Relaxed structures from a DFT study of W(CO)6 adsorbed on bare amorphous InGaZnO4

They can include metastable forms and reference structures, such as a clean host or a free molecule. Learned potentials proposed many of the starting structures, and made any amorphous part.

A slab (C6Ga12H6In12O57WZn12), relaxed in r2SCAN+rVV10 with the first 49 atoms held:
106
Lattice="10.829 0 0 0.3179 10.7511 0 0 0 32" pbc="T T F"
H 6.159 1.301 5.038
H 9.985 6.903 5
O 6.706 1.677 5.732
H 1.831 8.44 5.737
O 10.09 6.826 5.95
H 6.772 5.285 6.134
O 8.868 9.608 6.05
O 2.513 8.651 6.381
H 3.297 10.146 6.561
Zn 3.717 7.121 6.902
Zn 6.086 3.032 7.03
O 6.423 4.947 6.963
O 2.601 5.678 7.016
In 7.698 0.346 7.124
Zn 0.766 6.134 7.088
Ga 9.493 8.29 7.071
O 3.888 10.652 7.162
O 5.386 7.717 7.442
O 4.489 2.702 8.114
O 0.259 7.92 8.051
O 1.716 3.176 8.243
Zn 1.709 9.127 8.236
Ga 4.83 9.322 8.173
O 7.258 2.042 8.269
In 2.622 1.39 8.402
H 9.552 5.044 8.396
O 10.501 5.272 8.447
O 8.415 7.617 8.45
O 6.345 10.305 8.376
In 3.377 4.463 8.578
In 6.727 6.307 8.645
O 9.246 10.389 8.787
O 0.994 0.127 8.881
O 3.435 8.629 9.243
In 5.629 1.426 9.6
O 8.09 4.944 9.619
O 4.987 5.459 9.582
Ga 10.218 0.599 9.681
O 9.913 2.411 9.734
Zn 8.079 2.971 9.749
In 10.23 7.105 9.838
In 7.68 9.351 9.783
In 0.573 3.853 9.89
O 3.678 0.929 10.12
O 2.184 5.177 10.183
Zn 4.381 7.154 10.381
O 6.287 7.765 10.385
O 6.467 2.804 10.964
Zn 2.419 8.977 10.968
O 0.569 8.483 10.919
O 6.575 0.089 10.951
O 10.421 5.543 11.199
Zn 5.732 4.582 11.281
O 1.512 2.455 11.386
Ga 8.696 4.987 11.436
O 8.762 8.319 11.372
O 9.996 0.334 11.524
Ga 2.937 1.276 11.802
O 3.19 7.296 11.901
Ga 10.224 9.322 12.072
In 2.406 5.336 12.221
O 7.18 5.705 12.176
Ga 7.085 7.56 12.179
O 9.039 3.413 12.342
O 2.881 10.257 12.283
In 6.456 1.25 12.594
O 4.33 4.633 12.617
In 10.695 2.045 12.654
O 4.39 1.755 12.843
O 5.721 8.553 13.107
Zn 3.851 8.511 13.292
O 1.261 4.484 13.72
Ga 4.763 3.328 13.844
O 10.741 9.552 13.836
O 6.583 2.905 13.948
O 7.957 7.76 13.95
O 7.625 10.661 13.939
O 1.435 1.483 13.974
Zn 1.907 10.399 14.014
Ga 8.335 3.295 14.091
O 9.452 1.869 14.416
Ga 6.77 9.156 14.512
Zn 9.071 0.025 14.727
O 2.603 8.758 14.718
Zn 0.92 8.053 14.755
O 8.953 4.826 14.92
Ga 10.884 4.872 15.11
Ga 8.802 6.665 15.089
In 2.094 2.964 15.235
O 10.648 6.697 15.194
O 3.782 0.413 15.342
O 4.011 3.39 15.451
C 4.846 10.479 15.891
O 4.946 6.607 16.197
O 9.144 9.437 16.261
O 0.651 3.778 16.372
C 5.335 7.613 16.575
C 8.149 8.735 16.57
O 8.271 7.44 16.709
W 6.058 9.454 17.111
C 6.654 0.526 17.329
O 7.194 1.53 17.359
C 4.429 9.73 18.29
C 6.907 8.842 18.906
O 3.498 9.855 18.941
O 7.328 8.555 19.922

A slab (C6Ga12H6In12O57WZn12), relaxed in r2SCAN+rVV10 with the first 49 atoms held:
106
Lattice="10.829 0 0 0.3179 10.7511 0 0 0 32" pbc="T T F"
H 6.159 1.301 5.038
H 9.985 6.903 5
O 6.706 1.677 5.732
H 1.831 8.44 5.737
O 10.09 6.826 5.95
H 6.772 5.285 6.134
O 8.868 9.608 6.05
O 2.513 8.651 6.381
H 3.297 10.146 6.561
Zn 3.717 7.121 6.902
Zn 6.086 3.032 7.03
O 6.423 4.947 6.963
O 2.601 5.678 7.016
In 7.698 0.346 7.124
Zn 0.766 6.134 7.088
Ga 9.493 8.29 7.071
O 3.888 10.652 7.162
O 5.386 7.717 7.442
O 4.489 2.702 8.114
O 0.259 7.92 8.051
O 1.716 3.176 8.243
Zn 1.709 9.127 8.236
Ga 4.83 9.322 8.173
O 7.258 2.042 8.269
In 2.622 1.39 8.402
H 9.552 5.044 8.396
O 10.501 5.272 8.447
O 8.415 7.617 8.45
O 6.345 10.305 8.376
In 3.377 4.463 8.578
In 6.727 6.307 8.645
O 9.246 10.389 8.787
O 0.994 0.127 8.881
O 3.435 8.629 9.243
In 5.629 1.426 9.6
O 8.09 4.944 9.619
O 4.987 5.459 9.582
Ga 10.218 0.599 9.681
O 9.913 2.411 9.734
Zn 8.079 2.971 9.749
In 10.23 7.105 9.838
In 7.68 9.351 9.783
In 0.573 3.853 9.89
O 3.678 0.929 10.12
O 2.184 5.177 10.183
Zn 4.381 7.154 10.381
O 6.287 7.765 10.385
O 6.467 2.804 10.964
Zn 2.419 8.977 10.968
O 6.574 0.088 10.95
O 0.569 8.485 10.914
O 10.42 5.543 11.199
Zn 5.733 4.583 11.28
O 1.516 2.456 11.382
Ga 8.695 4.989 11.437
O 8.762 8.319 11.374
O 9.997 0.336 11.524
Ga 2.94 1.274 11.805
O 3.193 7.296 11.904
Ga 10.226 9.322 12.069
In 2.408 5.335 12.221
O 7.179 5.707 12.177
Ga 7.086 7.563 12.183
O 9.039 3.415 12.344
O 2.887 10.254 12.282
In 6.464 1.249 12.592
O 4.331 4.628 12.617
In 10.7 2.051 12.65
O 4.396 1.748 12.846
O 5.727 8.558 13.118
Zn 3.855 8.515 13.293
O 1.26 4.482 13.718
Ga 4.767 3.323 13.843
O 10.754 9.548 13.829
O 6.587 2.902 13.948
O 7.649 10.655 13.922
O 1.445 1.481 13.964
O 7.958 7.757 13.957
Zn 1.906 10.394 14.009
Ga 8.339 3.295 14.095
O 9.466 1.874 14.416
Ga 6.783 9.163 14.519
Zn 9.092 0.028 14.716
O 2.607 8.756 14.72
Zn 0.927 8.048 14.761
O 8.954 4.826 14.927
Ga 10.886 4.869 15.112
Ga 8.806 6.665 15.096
In 2.096 2.96 15.231
O 10.651 6.694 15.198
O 3.763 0.401 15.358
O 4.013 3.387 15.449
C 4.856 10.506 15.913
O 9.198 9.43 16.244
O 0.656 3.773 16.372
O 4.959 6.674 16.523
C 8.19 8.754 16.568
O 8.276 7.458 16.712
C 5.378 7.702 16.789
O 7.293 1.652 17.091
W 6.144 9.574 17.135
C 6.752 0.649 17.16
C 4.603 9.963 18.395
C 7.107 9.115 18.913
O 3.724 10.152 19.1
O 7.606 8.924 19.917

A slab (C6Ga12H6In12O57WZn12), relaxed in r2SCAN+rVV10 with the first 49 atoms held:
106
Lattice="10.829 0 0 0.3179 10.7511 0 0 0 32" pbc="T T F"
H 6.159 1.301 5.038
H 9.985 6.903 5
O 6.706 1.677 5.732
H 1.831 8.44 5.737
O 10.09 6.826 5.95
H 6.772 5.285 6.134
O 8.868 9.608 6.05
O 2.513 8.651 6.381
H 3.297 10.146 6.561
Zn 3.717 7.121 6.902
Zn 6.086 3.032 7.03
O 6.423 4.947 6.963
O 2.601 5.678 7.016
In 7.698 0.346 7.124
Zn 0.766 6.134 7.088
Ga 9.493 8.29 7.071
O 3.888 10.652 7.162
O 5.386 7.717 7.442
O 4.489 2.702 8.114
O 0.259 7.92 8.051
O 1.716 3.176 8.243
Zn 1.709 9.127 8.236
Ga 4.83 9.322 8.173
O 7.258 2.042 8.269
In 2.622 1.39 8.402
H 9.552 5.044 8.396
O 10.501 5.272 8.447
O 8.415 7.617 8.45
O 6.345 10.305 8.376
In 3.377 4.463 8.578
In 6.727 6.307 8.645
O 9.246 10.389 8.787
O 0.994 0.127 8.881
O 3.435 8.629 9.243
In 5.629 1.426 9.6
O 8.09 4.944 9.619
O 4.987 5.459 9.582
Ga 10.218 0.599 9.681
O 9.913 2.411 9.734
Zn 8.079 2.971 9.749
In 10.23 7.105 9.838
In 7.68 9.351 9.783
In 0.573 3.853 9.89
O 3.678 0.929 10.12
O 2.184 5.177 10.183
Zn 4.381 7.154 10.381
O 6.287 7.765 10.385
O 6.467 2.804 10.964
Zn 2.419 8.977 10.968
O 6.56 0.064 11.005
O 0.612 8.415 10.984
O 10.426 5.526 11.191
O 8.836 8.294 11.179
Zn 5.695 4.552 11.282
O 1.506 2.461 11.408
Ga 8.689 5.008 11.421
O 9.986 0.298 11.536
Ga 2.922 1.264 11.79
O 3.228 7.308 11.914
Ga 7.103 7.528 12.126
Ga 10.216 9.253 12.068
In 2.372 5.384 12.23
O 7.144 5.671 12.166
O 9.011 3.418 12.294
O 2.846 10.266 12.287
O 4.233 4.487 12.546
In 10.665 2.066 12.627
In 6.377 1.162 12.679
O 4.336 1.648 12.923
O 5.768 8.402 13.242
Zn 3.873 8.47 13.359
O 8.331 7.854 13.556
Ga 4.681 3.267 13.847
O 1.182 4.663 13.777
O 6.525 2.887 13.928
O 10.668 9.602 13.863
O 1.356 1.519 14.033
Ga 8.262 3.385 14.02
Zn 1.896 10.44 14.019
O 7.457 10.63 14.237
Zn 9.005 0.127 14.411
O 9.386 1.956 14.38
Ga 6.994 8.886 14.551
O 2.5 8.774 14.682
O 8.851 4.94 14.823
O 3.901 6.237 14.809
Zn 0.798 8.099 14.852
Ga 10.746 5.046 15.141
Ga 8.579 6.796 15.063
In 1.949 3.087 15.238
O 3.906 3.324 15.448
O 10.43 6.849 15.434
C 3.925 6.449 15.939
O 7.366 7.794 15.974
O 0.547 3.942 16.387
O 5.171 9.616 16.4
C 4.809 8.713 17.015
O 1.213 8.437 17.566
C 2.223 7.908 17.713
W 4.049 7.035 17.866
O 6.932 5.64 18.018
C 5.921 6.161 17.965
C 3.228 5.242 18.49
O 2.789 4.238 18.798
C 4.274 7.757 19.786
O 4.41 8.174 20.839
